Relaxed structures: Fm-3m Ir(110) on Cmcm YGe3(010)

3 cells of Ir(110) on 2 of YGe3(010), with [001] along [001]; the film is strained by +1.4% and −1.6% in the plane and +0.1% along its normal. The learned potential PET-MAD placed the film on the substrate, for up to three pairs of terminations. DFT then relaxed up to 6 Å on each side of the interface, with the rest of the substrate held and the rest of the film rigid, and the same atoms of each slab alone.

The interface (Ge24Ir27Y8), relaxed in r2SCAN+rVV10:
59
Lattice="3.8862 0 0 0 7.9966 0 0 0 44.8" pbc="T T F"
Ge 2.916 0 6.897
Ge 0.968 1.999 6.867
Ge 2.916 3.998 6.897
Ge 0.968 5.997 6.867
Ge 0.975 2.006 9.354
Ge 2.905 3.996 9.4
Ge 0.975 6.005 9.354
Ge 2.905 7.995 9.4
Y 2.915 1.999 11.662
Y 2.915 5.998 11.662
Ge 0.972 0 12.626
Ge 0.972 3.998 12.626
Ge 2.915 0 14.223
Ge 2.915 3.998 14.223
Y 0.972 1.999 15.186
Y 0.972 5.997 15.186
Ge 0.972 0 17.429
Ge 0.972 3.998 17.429
Ge 2.915 1.999 17.474
Ge 2.915 5.998 17.474
Ge 0.972 0 19.897
Ge 2.915 1.999 19.943
Ge 0.972 3.998 19.897
Ge 2.915 5.997 19.943
Y 2.914 4.053 22.165
Y 2.914 7.944 22.166
Ge 0.971 2 22.889
Ge 0.97 5.999 23.456
Ge 2.913 2.001 24.53
Ge 2.913 6 25.187
Y 0.97 0.196 25.546
Y 0.97 3.806 25.546
Ir 2.913 2.002 27.186
Ir 2.913 4.703 27.361
Ir 2.913 7.298 27.361
Ir 0.969 0.672 28.564
Ir 0.97 3.332 28.564
Ir 0.97 6 28.663
Ir 2.913 2.002 29.901
Ir 2.913 4.655 29.979
Ir 2.913 7.346 29.979
Ir 0.97 0.677 31.325
Ir 0.97 3.328 31.325
Ir 0.97 6.001 31.326
Ir 2.913 2.002 32.696
Ir 2.913 4.668 32.696
Ir 2.913 7.333 32.696
Ir 0.97 0.67 34.014
Ir 0.97 3.335 34.014
Ir 0.97 6.001 34.014
Ir 2.915 2.002 35.391
Ir 2.915 4.667 35.391
Ir 2.915 7.333 35.391
Ir 0.973 0.67 36.791
Ir 0.973 3.335 36.791
Ir 0.973 6.001 36.791
Ir 2.918 2.003 37.982
Ir 2.918 4.668 37.982
Ir 2.918 7.334 37.982

The strained slab of Fm-3m Ir(110) alone (Ir27), relaxed in r2SCAN+rVV10:
27
Lattice="3.8862 0 0 0 7.9966 0 0 0 24" pbc="T T F"
Ir 2.908 2.006 6.709
Ir 2.908 4.672 6.709
Ir 2.908 7.338 6.709
Ir 0.965 0.673 7.905
Ir 0.965 3.339 7.905
Ir 0.965 6.005 7.906
Ir 2.908 2.006 9.304
Ir 2.908 4.672 9.304
Ir 2.908 7.337 9.304
Ir 0.965 0.674 10.649
Ir 0.965 3.339 10.649
Ir 0.965 6.005 10.649
Ir 2.908 2.006 12.007
Ir 2.908 4.672 12.007
Ir 2.908 7.337 12.007
Ir 0.965 0.674 13.326
Ir 0.965 3.339 13.326
Ir 0.965 6.005 13.326
Ir 2.91 2.006 14.702
Ir 2.91 4.671 14.702
Ir 2.91 7.337 14.702
Ir 0.968 0.674 16.102
Ir 0.968 3.339 16.102
Ir 0.968 6.005 16.102
Ir 2.913 2.007 17.294
Ir 2.913 4.672 17.294
Ir 2.913 7.338 17.294

The interface (Ge24Ir27Y8), relaxed in r2SCAN+rVV10:
59
Lattice="3.8862 0 0 0 7.9966 0 0 0 44.8" pbc="T T F"
Ge 2.942 0.005 6.728
Ge 0.972 1.987 6.708
Ge 2.942 4.003 6.728
Ge 0.972 5.985 6.708
Y 2.914 1.996 9.175
Y 2.914 5.995 9.175
Ge 0.971 3.995 10.049
Ge 0.971 7.993 10.049
Ge 2.915 0 11.66
Ge 2.915 3.998 11.66
Y 0.972 1.999 12.623
Y 0.972 5.997 12.623
Ge 0.972 0 14.865
Ge 2.915 1.999 14.911
Ge 0.972 3.998 14.865
Ge 2.915 5.998 14.911
Ge 0.972 0 17.334
Ge 0.972 3.998 17.334
Ge 2.915 1.999 17.38
Ge 2.915 5.997 17.38
Y 2.915 0 19.622
Y 2.915 3.998 19.622
Ge 0.972 1.999 20.585
Ge 0.972 5.998 20.585
Ge 2.915 1.998 22.192
Ge 2.915 5.997 22.193
Y 0.972 3.999 23.117
Y 0.972 7.994 23.12
Ge 2.915 4.214 25.322
Ge 2.914 7.77 25.322
Ge 0.972 5.992 25.537
Ge 0.972 1.993 26.132
Ir 2.915 5.992 27.244
Ir 2.914 0.694 27.489
Ir 2.914 3.293 27.488
Ir 0.971 1.993 28.833
Ir 0.971 4.664 28.762
Ir 0.971 7.319 28.762
Ir 2.914 0.646 30.145
Ir 2.914 3.34 30.145
Ir 2.914 5.991 30.069
Ir 0.972 1.993 31.496
Ir 0.971 4.666 31.479
Ir 0.972 7.316 31.479
Ir 2.914 0.66 32.856
Ir 2.914 3.326 32.856
Ir 2.914 5.991 32.856
Ir 0.972 1.993 34.175
Ir 0.972 4.659 34.175
Ir 0.972 7.324 34.175
Ir 2.916 0.659 35.551
Ir 2.916 3.325 35.551
Ir 2.916 5.99 35.551
Ir 0.975 1.993 36.951
Ir 0.975 4.658 36.951
Ir 0.975 7.324 36.951
Ir 2.92 0.66 38.143
Ir 2.92 3.326 38.143
Ir 2.92 5.992 38.143

The interface (Ge24Ir27Y8), relaxed in r2SCAN+rVV10:
59
Lattice="3.8862 0 0 0 7.9966 0 0 0 44.8" pbc="T T F"
Y 2.913 0.003 6.921
Y 2.913 4.001 6.921
Ge 0.97 2 7.439
Ge 0.97 5.998 7.439
Ge 2.916 1.999 9.154
Ge 2.916 5.998 9.154
Y 0.972 3.997 10.14
Y 0.972 7.995 10.14
Ge 2.915 0 12.402
Ge 0.972 1.999 12.356
Ge 2.915 3.998 12.402
Ge 0.972 5.997 12.356
Ge 0.972 1.999 14.825
Ge 0.972 5.997 14.825
Ge 2.915 0 14.87
Ge 2.915 3.998 14.87
Y 2.915 1.999 17.113
Y 2.915 5.998 17.113
Ge 0.972 0 18.076
Ge 0.972 3.998 18.076
Ge 2.915 0 19.673
Ge 2.915 3.998 19.673
Y 0.972 1.999 20.637
Y 0.972 5.997 20.637
Ge 0.554 4.034 22.784
Ge 0.553 7.961 22.784
Ge 2.842 2 22.895
Ge 2.776 5.997 23.171
Ge 1.232 0.155 25.092
Ge 1.23 3.841 25.093
Ge 2.874 1.998 25.383
Ge 2.854 5.997 25.92
Ir 0.822 2 26.952
Ir 0.772 4.697 27.218
Ir 0.771 7.299 27.218
Ir 2.731 0.677 28.531
Ir 2.732 3.323 28.532
Ir 2.716 5.998 28.601
Ir 0.792 2 29.831
Ir 0.788 4.648 29.883
Ir 0.788 7.348 29.883
Ir 2.729 0.672 31.243
Ir 2.729 3.328 31.243
Ir 2.733 5.998 31.257
Ir 0.784 2 32.607
Ir 0.784 4.665 32.607
Ir 0.784 7.331 32.607
Ir 2.728 0.667 33.926
Ir 2.728 3.333 33.926
Ir 2.728 5.998 33.926
Ir 0.786 1.999 35.302
Ir 0.786 4.665 35.302
Ir 0.786 7.33 35.302
Ir 2.732 0.667 36.702
Ir 2.732 3.333 36.702
Ir 2.732 5.998 36.702
Ir 0.79 2 37.894
Ir 0.79 4.666 37.894
Ir 0.79 7.331 37.894
